Relaxed structures from a DFT study of the etch step (*Si)2(*SiCl)Si• + SF6(g) → (*Si)2(*SiCl)SiF + SF5(g) (the dangling bond taking F from SF6) on Si(100)-(2×1), with one Cl on each dimer atom

They can include metastable forms, forms that only their symmetry keeps from distorting, and reference structures, such as a clean host or a free molecule. Many lattices were held, and may come from another functional. Learned potentials proposed many of the starting structures, and made any amorphous part.

A slab (7 Cl, 6 F, 16 H, 1 S and 56 Si atoms, net moment 1 μB), relaxed in r2SCAN+rVV10 with the first 32 atoms held:
86
Lattice="10.8715 0 0 0 10.8715 0 0 0 27.5" pbc="T T F"
H 0.805 0.805 6.004
H 6.24 0.804 6
H 1.913 1.913 6.004
H 7.35 1.914 6
H 3.523 3.523 6.004
H 8.958 3.522 6
H 4.63 4.63 6.004
H 10.068 4.632 6
H 0.804 6.24 6
H 6.241 6.241 6.004
H 1.914 7.35 6
H 7.348 7.348 6.004
H 3.522 8.958 6
H 8.959 8.959 6.004
H 4.632 10.068 6
H 10.066 10.066 6.004
Si 0 0 6.927
Si 5.436 0 6.927
Si 2.718 2.718 6.927
Si 8.154 2.718 6.927
Si 0 5.436 6.927
Si 5.436 5.436 6.927
Si 2.718 8.154 6.927
Si 8.154 8.154 6.927
Si 4.077 1.359 8.286
Si 9.513 1.359 8.286
Si 1.359 4.077 8.286
Si 6.795 4.077 8.286
Si 4.077 6.795 8.286
Si 9.513 6.795 8.286
Si 1.359 9.513 8.286
Si 6.795 9.513 8.286
Si 8.129 0.024 9.642
Si 5.456 2.698 9.642
Si 10.85 2.739 9.64
Si 8.178 5.413 9.639
Si 2.695 5.458 9.641
Si 0.018 8.135 9.641
Si 5.416 8.175 9.64
Si 2.741 10.848 9.638
Si 1.359 1.355 10.914
Si 4.075 4.078 10.921
Si 6.8 6.795 10.914
Si 9.509 9.516 10.922
Si 6.793 1.361 11.077
Si 9.511 4.074 11.073
Si 1.355 6.797 11.071
Si 4.079 9.514 11.072
Si 10.868 0.007 12.239
Si 2.715 2.716 12.236
Si 5.438 5.438 12.235
Si 8.148 8.157 12.241
Si 5.432 0.003 12.474
Si 8.152 2.72 12.475
Si 10.865 5.439 12.465
Si 2.713 8.16 12.461
Si 9.577 1.297 13.729
Si 4.005 1.427 13.722
Si 1.417 4.014 13.705
Si 6.726 4.146 13.721
Si 4.138 6.736 13.702
Si 9.441 6.861 13.718
Si 6.856 9.45 13.727
Si 1.291 9.583 13.715
Si 2.209 0.505 14.933
Si 0.506 2.225 14.932
Si 4.92 3.233 14.927
Si 3.231 4.922 14.858
Si 7.643 5.944 14.933
Si 5.926 7.649 14.927
Si 10.37 8.655 14.925
Si 8.659 10.366 14.935
Cl 2.698 0.004 16.868
Cl 5.411 2.734 16.867
Cl 0.058 2.773 16.868
Cl 8.131 5.455 16.873
Cl 0.009 8.142 16.854
Cl 5.384 8.107 16.862
Cl 8.171 10.858 16.873
F 2.438 5.967 17.743
F 2.379 4.413 19.337
F 4.001 5.936 19.33
F 0.855 6.034 19.309
S 2.429 5.985 19.324
F 2.478 7.559 19.299
F 2.419 6.005 20.895

A slab (7 Cl, 6 F, 16 H, 1 S and 56 Si atoms, net moment 1 μB), relaxed in r2SCAN+rVV10 with the first 32 atoms held:
86
Lattice="10.8715 0 0 0 10.8715 0 0 0 27.5" pbc="T T F"
H 0.805 0.805 6.004
H 6.24 0.804 6
H 1.913 1.913 6.004
H 7.35 1.914 6
H 3.523 3.523 6.004
H 8.958 3.522 6
H 4.63 4.63 6.004
H 10.068 4.632 6
H 0.804 6.24 6
H 6.241 6.241 6.004
H 1.914 7.35 6
H 7.348 7.348 6.004
H 3.522 8.958 6
H 8.959 8.959 6.004
H 4.632 10.068 6
H 10.066 10.066 6.004
Si 0 0 6.927
Si 5.436 0 6.927
Si 2.718 2.718 6.927
Si 8.154 2.718 6.927
Si 0 5.436 6.927
Si 5.436 5.436 6.927
Si 2.718 8.154 6.927
Si 8.154 8.154 6.927
Si 4.077 1.359 8.286
Si 9.513 1.359 8.286
Si 1.359 4.077 8.286
Si 6.795 4.077 8.286
Si 4.077 6.795 8.286
Si 9.513 6.795 8.286
Si 1.359 9.513 8.286
Si 6.795 9.513 8.286
Si 8.132 0.022 9.642
Si 5.46 2.693 9.64
Si 10.85 2.74 9.64
Si 8.174 5.414 9.64
Si 2.696 5.457 9.64
Si 0.019 8.134 9.641
Si 5.414 8.176 9.64
Si 2.74 10.851 9.64
Si 1.359 1.359 10.917
Si 4.079 4.074 10.913
Si 6.795 6.796 10.918
Si 9.51 9.514 10.923
Si 6.797 1.357 11.078
Si 9.509 4.075 11.071
Si 1.358 6.796 11.07
Si 4.08 9.517 11.071
Si 0 0.003 12.241
Si 2.725 2.713 12.234
Si 5.44 5.429 12.233
Si 8.15 8.154 12.243
Si 8.157 2.713 12.475
Si 10.865 5.437 12.46
Si 2.717 8.16 12.459
Si 5.44 10.869 12.476
Si 9.582 1.291 13.731
Si 4.013 1.422 13.723
Si 1.417 4.008 13.698
Si 6.731 4.139 13.72
Si 4.146 6.738 13.698
Si 9.445 6.858 13.717
Si 6.863 9.445 13.733
Si 1.295 9.58 13.715
Si 2.215 0.502 14.934
Si 0.512 2.221 14.933
Si 4.928 3.226 14.929
Si 3.222 4.933 14.88
Si 7.651 5.935 14.933
Si 5.935 7.64 14.932
Si 10.381 8.645 14.932
Si 8.668 10.36 14.943
F 2.815 5.343 16.387
Cl 0.047 8.106 16.842
Cl 2.702 0.003 16.868
Cl 0.062 2.776 16.862
Cl 5.372 2.782 16.887
Cl 8.143 5.443 16.867
Cl 5.393 8.083 16.866
Cl 8.175 10.859 16.876
F 1.013 5.528 18.979
F 2.634 7.147 18.985
S 2.626 5.533 19.147
F 2.623 3.915 19.213
F 4.244 5.533 19.219
F 2.51 5.644 20.687

A slab (7 Cl, 6 F, 16 H, 1 S and 56 Si atoms, net moment 1 μB), relaxed in r2SCAN+rVV10 with the first 32 atoms held:
86
Lattice="10.8715 0 0 0 10.8715 0 0 0 27.5" pbc="T T F"
H 0.805 0.805 6.004
H 6.24 0.804 6
H 1.913 1.913 6.004
H 7.35 1.914 6
H 3.523 3.523 6.004
H 8.958 3.522 6
H 4.63 4.63 6.004
H 10.068 4.632 6
H 0.804 6.24 6
H 6.241 6.241 6.004
H 1.914 7.35 6
H 7.348 7.348 6.004
H 3.522 8.958 6
H 8.959 8.959 6.004
H 4.632 10.068 6
H 10.066 10.066 6.004
Si 0 0 6.927
Si 5.436 0 6.927
Si 2.718 2.718 6.927
Si 8.154 2.718 6.927
Si 0 5.436 6.927
Si 5.436 5.436 6.927
Si 2.718 8.154 6.927
Si 8.154 8.154 6.927
Si 4.077 1.359 8.286
Si 9.513 1.359 8.286
Si 1.359 4.077 8.286
Si 6.795 4.077 8.286
Si 4.077 6.795 8.286
Si 9.513 6.795 8.286
Si 1.359 9.513 8.286
Si 6.795 9.513 8.286
Si 8.13 0.024 9.642
Si 5.454 2.699 9.642
Si 10.85 2.739 9.639
Si 8.178 5.412 9.64
Si 2.695 5.458 9.641
Si 0.021 8.133 9.64
Si 5.416 8.174 9.639
Si 2.742 10.847 9.64
Si 1.358 1.355 10.913
Si 4.074 4.08 10.923
Si 6.798 6.795 10.915
Si 9.511 9.514 10.918
Si 6.792 1.362 11.075
Si 9.514 4.074 11.074
Si 1.357 6.796 11.073
Si 4.08 9.511 11.073
Si 10.869 0.003 12.236
Si 2.712 2.717 12.236
Si 5.435 5.441 12.238
Si 8.152 8.155 12.236
Si 5.434 0.002 12.471
Si 8.152 2.72 12.472
Si 10.87 5.436 12.469
Si 2.717 8.154 12.467
Si 9.577 1.293 13.721
Si 4.003 1.424 13.715
Si 1.424 4.015 13.718
Si 6.725 4.146 13.717
Si 4.137 6.731 13.719
Si 9.442 6.858 13.716
Si 6.863 9.451 13.719
Si 1.292 9.58 13.713
Si 2.206 0.506 14.93
Si 0.5 2.221 14.927
Si 4.929 3.219 14.924
Si 3.235 4.918 14.892
Si 7.642 5.944 14.931
Si 5.934 7.657 14.925
Si 10.373 8.65 14.922
Si 8.664 10.363 14.934
Cl 5.476 2.648 16.827
Cl 0.023 8.126 16.847
Cl 2.691 0.009 16.867
Cl 0.015 2.745 16.86
Cl 8.124 5.447 16.869
Cl 5.43 8.166 16.856
Cl 8.187 10.851 16.875
F 2.689 6.461 18.051
F 2.689 4.244 18.278
F 4.595 5.382 18.46
S 3.186 5.454 19.159
F 1.775 5.526 19.851
F 3.681 6.662 20.035
F 3.679 4.447 20.262

A slab (7 Cl, 6 F, 16 H, 1 S and 56 Si atoms, net moment 1 μB), relaxed in r2SCAN+rVV10 with the first 32 atoms held:
86
Lattice="10.8715 0 0 0 10.8715 0 0 0 27.5" pbc="T T F"
H 0.805 0.805 6.004
H 6.24 0.804 6
H 1.913 1.913 6.004
H 7.35 1.914 6
H 3.523 3.523 6.004
H 8.958 3.522 6
H 4.63 4.63 6.004
H 10.068 4.632 6
H 0.804 6.24 6
H 6.241 6.241 6.004
H 1.914 7.35 6
H 7.348 7.348 6.004
H 3.522 8.958 6
H 8.959 8.959 6.004
H 4.632 10.068 6
H 10.066 10.066 6.004
Si 0 0 6.927
Si 5.436 0 6.927
Si 2.718 2.718 6.927
Si 8.154 2.718 6.927
Si 0 5.436 6.927
Si 5.436 5.436 6.927
Si 2.718 8.154 6.927
Si 8.154 8.154 6.927
Si 4.077 1.359 8.286
Si 9.513 1.359 8.286
Si 1.359 4.077 8.286
Si 6.795 4.077 8.286
Si 4.077 6.795 8.286
Si 9.513 6.795 8.286
Si 1.359 9.513 8.286
Si 6.795 9.513 8.286
Si 8.13 0.023 9.641
Si 5.455 2.698 9.642
Si 10.851 2.738 9.64
Si 8.179 5.412 9.64
Si 2.695 5.458 9.641
Si 0.02 8.133 9.64
Si 5.415 8.175 9.64
Si 2.742 10.847 9.64
Si 1.359 1.355 10.914
Si 4.073 4.079 10.921
Si 6.8 6.797 10.913
Si 9.511 9.513 10.919
Si 6.792 1.36 11.074
Si 9.515 4.075 11.074
Si 1.357 6.797 11.073
Si 4.08 9.512 11.074
Si -0.001 0.001 12.237
Si 2.713 2.717 12.237
Si 5.437 5.44 12.232
Si 8.151 8.156 12.239
Si 5.434 0.001 12.473
Si 8.153 2.719 12.468
Si 0 5.437 12.469
Si 2.716 8.156 12.467
Si 9.576 1.293 13.717
Si 4.005 1.426 13.718
Si 1.424 4.016 13.718
Si 6.729 4.149 13.71
Si 4.141 6.731 13.712
Si 9.445 6.861 13.716
Si 6.862 9.451 13.724
Si 1.294 9.583 13.718
Si 2.207 0.511 14.933
Si 0.496 2.222 14.925
Si 4.937 3.222 14.922
Si 3.243 4.917 14.882
Si 7.647 5.942 14.927
Si 5.935 7.65 14.925
Si 10.373 8.654 14.924
Si 8.664 10.366 14.934
Cl 5.505 2.673 16.825
Cl 0.021 8.133 16.849
Cl 2.701 0.031 16.873
Cl 10.865 2.742 16.854
Cl 8.133 5.44 16.863
Cl 5.413 8.128 16.859
Cl 8.185 10.855 16.874
F 1.809 5.552 17.912
F 2.805 3.618 18.395
F 3.979 5.509 18.411
S 2.664 5.008 19.122
F 1.348 4.51 19.824
F 2.524 6.401 19.84
F 3.517 4.468 20.327

A slab (7 Cl, 6 F, 16 H, 1 S and 56 Si atoms, net moment 1 μB), relaxed in r2SCAN+rVV10 with the first 32 atoms held:
86
Lattice="10.8715 0 0 0 10.8715 0 0 0 27.5" pbc="T T F"
H 0.805 0.805 6.004
H 6.24 0.804 6
H 1.913 1.913 6.004
H 7.35 1.914 6
H 3.523 3.523 6.004
H 8.958 3.522 6
H 4.63 4.63 6.004
H 10.068 4.632 6
H 0.804 6.24 6
H 6.241 6.241 6.004
H 1.914 7.35 6
H 7.348 7.348 6.004
H 3.522 8.958 6
H 8.959 8.959 6.004
H 4.632 10.068 6
H 10.066 10.066 6.004
Si 0 0 6.927
Si 5.436 0 6.927
Si 2.718 2.718 6.927
Si 8.154 2.718 6.927
Si 0 5.436 6.927
Si 5.436 5.436 6.927
Si 2.718 8.154 6.927
Si 8.154 8.154 6.927
Si 4.077 1.359 8.286
Si 9.513 1.359 8.286
Si 1.359 4.077 8.286
Si 6.795 4.077 8.286
Si 4.077 6.795 8.286
Si 9.513 6.795 8.286
Si 1.359 9.513 8.286
Si 6.795 9.513 8.286
Si 8.13 0.023 9.642
Si 5.455 2.699 9.642
Si 10.85 2.739 9.64
Si 8.178 5.412 9.64
Si 2.695 5.458 9.641
Si 0.02 8.133 9.64
Si 5.416 8.174 9.64
Si 2.742 10.847 9.64
Si 1.358 1.355 10.914
Si 4.075 4.079 10.922
Si 6.798 6.795 10.916
Si 9.511 9.514 10.919
Si 6.793 1.362 11.075
Si 9.514 4.074 11.074
Si 1.356 6.796 11.073
Si 4.079 9.511 11.073
Si 10.869 0.003 12.238
Si 2.714 2.716 12.235
Si 5.436 5.44 12.238
Si 8.153 8.155 12.238
Si 5.434 0.002 12.47
Si 8.152 2.72 12.473
Si 10.869 5.438 12.469
Si 2.715 8.154 12.467
Si 9.576 1.295 13.723
Si 4.003 1.423 13.715
Si 1.424 4.014 13.714
Si 6.727 4.148 13.718
Si 4.137 6.732 13.717
Si 9.441 6.858 13.72
Si 6.862 9.452 13.718
Si 1.292 9.58 13.715
Si 2.207 0.505 14.93
Si 0.502 2.221 14.927
Si 4.931 3.217 14.923
Si 3.237 4.914 14.885
Si 7.64 5.946 14.935
Si 5.932 7.659 14.923
Si 10.37 8.653 14.923
Si 8.662 10.365 14.934
Cl 5.472 2.652 16.83
Cl 2.691 0.014 16.87
Cl 0.032 2.754 16.861
Cl 8.111 5.461 16.88
Cl 0.01 8.136 16.852
Cl 5.422 8.168 16.852
Cl 8.182 10.854 16.874
F 2.568 6.369 17.924
F 4.535 5.425 18.378
F 2.666 4.228 18.532
S 3.174 5.584 19.153
F 3.679 6.942 19.765
F 1.81 5.742 19.921
F 3.777 4.803 20.376
